Relaxed point defects in Pt4GeAl3 (R3)

Each is one defect in a periodic cell, named by the atoms that it adds and removes. Nearby atoms may have rearranged, and its site needn't be the most stable one. Unless it was free, the lattice is the bulk crystal's, which may come from another functional.

One interstitial H atom (Al3GeHPt4), relaxed in r2SCAN with the lattice free:
9
Lattice="3.3264 -2.0194 -2.8758 0.2624 3.946 6.1289 -3.1195 -1.9112 5.9227" pbc="T T T"
Al 2.311 -0.644 -0.766
Pt 0.045 0.139 0.22
Al 1.806 0.272 2.025
Al -0.504 -1.546 2.091
Pt 0.8 1.672 3.886
Pt 1.404 -1.218 4.157
Pt -1.452 -0.278 4.154
H 0.389 2.63 5.305
Ge 0.402 0.171 6.17
